Relaxed structures: Fm-3m K2PtCl6(110) on P4mm BaTiO3(110)

1 cell of K2PtCl6(110) on 3 of BaTiO3(110), with [1-10] along [1-11]; the film is strained by +2.4% and +0.8% in the plane and −0.9% along its normal. The learned potential PET-MAD placed the film on the substrate, for up to three pairs of terminations. DFT then relaxed up to 6 Å on each side of the interface, with the rest of the substrate held and the rest of the film rigid, and the same atoms of each slab alone.

The interface (21 Ba, 36 Cl, 12 K, 63 O, 6 Pt and 21 Ti atoms), relaxed in r2SCAN+rVV10:
159
Lattice="4.0379 5.6231 0 -8.0758 5.6231 0 0 0 53.76" pbc="T T F"
O -6.103 7.019 6.686
O -2.065 7.019 6.686
O 1.973 7.019 6.686
Ba -4.04 5.618 7.707
Ba -0.002 5.618 7.707
Ba -4.04 11.241 7.707
O -4.111 2.929 7.869
O -0.074 2.929 7.869
O -4.111 8.552 7.869
Ti -1.979 2.592 7.95
Ti -6.017 8.215 7.95
Ti -1.979 8.215 7.95
O -6.12 4.353 9.193
O -2.082 4.353 9.193
O 1.956 4.353 9.193
O -2.053 1.456 9.357
O -6.091 7.079 9.357
O -2.053 7.079 9.357
Ba 0.016 2.79 10.706
Ti -5.972 5.542 10.663
Ti -1.935 5.542 10.663
Ti 2.103 5.542 10.663
O -4.129 5.612 10.661
O -0.091 5.612 10.661
O 3.947 5.612 10.661
Ba -4.022 8.413 10.706
Ba 0.016 8.413 10.706
O -2.063 4.217 12.088
O 1.974 4.217 12.088
O -6.101 7.029 12.088
O -2.063 7.029 12.088
O 1.974 7.029 12.088
O -2.063 9.841 12.088
Ti -1.951 2.812 13.494
O -0.085 2.812 13.494
Ba -8.063 5.623 13.494
Ba -4.025 5.623 13.494
Ba 0.013 5.623 13.494
Ti -5.989 8.435 13.494
O -4.123 8.435 13.494
Ti -1.951 8.435 13.494
O -0.085 8.435 13.494
O -2.063 4.217 14.9
O 1.974 4.217 14.9
O -6.101 7.029 14.9
O -2.063 7.029 14.9
O 1.974 7.029 14.9
O -2.063 9.841 14.9
Ba -4.025 2.812 16.306
Ba 0.013 2.812 16.306
Ti -5.989 5.623 16.306
O -4.123 5.623 16.306
Ti -1.951 5.623 16.306
O -0.085 5.623 16.306
Ti 2.087 5.623 16.306
O 3.953 5.623 16.306
Ba -4.025 8.435 16.306
O -2.063 4.217 17.712
O 1.974 4.217 17.712
O -6.101 7.029 17.712
O -2.063 7.029 17.712
O 1.974 7.029 17.712
O -2.063 9.841 17.712
Ti -1.951 2.812 19.117
O -0.085 2.812 19.117
Ba -8.063 5.623 19.117
Ba -4.025 5.623 19.117
Ba 0.013 5.623 19.117
Ti -5.989 8.435 19.117
O -4.123 8.435 19.117
Ti -1.951 8.435 19.117
O -0.085 8.435 19.117
O -2.072 1.471 20.527
O 1.966 4.207 20.537
O -2.063 4.259 20.511
O -6.093 7.013 20.501
O -2.071 7.04 20.516
O -2.058 9.818 20.556
Ti -1.933 5.63 21.842
Ba -3.996 2.807 21.92
Ba 0.022 2.796 21.907
Ti -5.959 5.567 21.937
O -4.112 5.614 21.94
O -0.104 5.658 21.926
Ba -4.067 8.445 21.92
Ti 2.076 5.599 22.046
O 3.941 5.617 21.964
O -6.093 7.064 23.242
O -2.02 4.252 23.284
O -2.086 7.014 23.296
O -6.096 4.347 23.433
O 1.91 4.306 23.396
O 1.97 6.975 23.431
Ti -1.958 3.023 24.647
Ti -1.962 8.271 24.631
O -0.037 2.804 24.689
Ti -6.039 8.172 24.698
O -4.173 8.531 24.683
O -0.047 8.451 24.66
Ba -4.034 11.186 24.756
Ba -3.954 5.639 24.925
Ba -0.049 5.697 24.907
O -6.065 6.889 25.929
O -2.061 4.137 26.006
O -2.099 7.26 26.019
Cl -1.429 1.427 27.042
Cl 1.231 3.971 27.134
Cl -3.821 10.004 28.255
K -1.894 4.071 28.62
K -5.899 6.946 28.586
Pt 2.199 5.435 28.666
Cl 0.141 6.477 28.978
Cl -0.829 1.232 30.213
Cl -4.782 4.123 30.298
Cl -2.974 6.866 30.287
Cl 1.702 3.921 30.353
Cl -1.87 4.162 31.898
Pt -3.81 5.459 31.949
Cl -5.748 6.737 32.049
K -3.663 9.668 31.997
K 0.298 6.839 32.082
Cl -4.723 4.078 33.599
Cl -2.808 6.782 33.593
Cl -0.786 1.152 33.706
Cl 1.333 4.072 33.711
K -1.743 4.02 35.347
Pt 2.292 5.426 35.345
K -5.792 6.831 35.347
Cl 0.385 6.776 35.346
Cl -3.879 9.697 35.347
Cl -0.789 1.159 36.98
Cl 1.334 4.078 36.985
Cl -4.724 4.072 37.097
Cl -2.805 6.775 37.092
Cl -1.86 4.074 38.734
Pt -3.765 5.426 38.731
Cl -5.672 6.776 38.733
K 0.265 6.831 38.734
K -3.762 9.643 38.733
Cl -4.723 4.078 40.371
Cl -2.808 6.782 40.366
Cl -0.786 1.152 40.479
Cl 1.333 4.072 40.483
K -1.757 4.018 42.095
Pt 2.294 5.426 42.125
K -5.785 6.83 42.09
Cl 0.389 6.77 42.1
Cl -3.878 9.705 42.096
Cl -0.79 1.139 43.789
Cl -4.725 4.096 43.795
Cl 1.342 4.096 43.793
Cl -2.802 6.751 43.788
K 0.052 6.966 45.315
K -3.553 9.507 45.309
Cl -5.662 6.788 45.444
Cl -1.866 4.066 45.452
Pt -3.764 5.428 45.465
Cl -4.752 4.066 47.069
Cl -2.785 6.801 47.069

The strained slab of Fm-3m K2PtCl6(110) alone (36 Cl, 12 K and 6 Pt atoms), relaxed in r2SCAN+rVV10:
54
Lattice="4.0379 5.6231 0 -8.0758 5.6231 0 0 0 33.6" pbc="T T F"
Cl -0.732 1.132 6.78
Cl 1.346 4.027 6.781
Pt 2.327 5.391 8.381
Cl 0.43 6.75 8.413
Cl -3.852 9.656 8.409
K -1.471 3.842 8.517
K -5.99 6.939 8.513
Cl -0.747 1.102 10.049
Cl -4.683 4.056 10.061
Cl 1.365 4.057 10.051
Cl -2.776 6.72 10.056
Cl -1.825 4.05 11.739
Pt -3.729 5.391 11.716
Cl -5.633 6.731 11.735
K 0.305 6.797 11.729
K -3.729 9.605 11.725
Cl -4.686 4.041 13.361
Cl -2.772 6.746 13.356
Cl -0.75 1.116 13.468
Cl 1.369 4.035 13.473
K -1.706 3.984 15.109
Pt 2.328 5.389 15.108
Cl 0.421 6.739 15.109
K -5.755 6.795 15.11
Cl -3.843 9.66 15.11
Cl -0.753 1.123 16.743
Cl 1.371 4.041 16.748
Cl -4.688 4.035 16.86
Cl -2.769 6.739 16.855
Cl -1.824 4.037 18.497
Pt -3.729 5.389 18.494
Cl -5.636 6.739 18.495
K 0.302 6.795 18.496
K -3.725 9.607 18.496
Cl -4.686 4.041 20.134
Cl -2.772 6.746 20.129
Cl -0.75 1.116 20.241
Cl 1.369 4.035 20.246
K -1.72 3.982 21.858
Pt 2.33 5.39 21.888
Cl 0.426 6.733 21.862
K -5.748 6.794 21.853
Cl -3.842 9.668 21.858
Cl -0.754 1.103 23.552
Cl -4.689 4.059 23.557
Cl 1.378 4.06 23.556
Cl -2.766 6.715 23.551
K 0.089 6.93 25.078
K -3.516 9.471 25.072
Cl -1.829 4.03 25.215
Pt -3.727 5.392 25.227
Cl -5.626 6.752 25.206
Cl -4.715 4.03 26.832
Cl -2.748 6.764 26.832
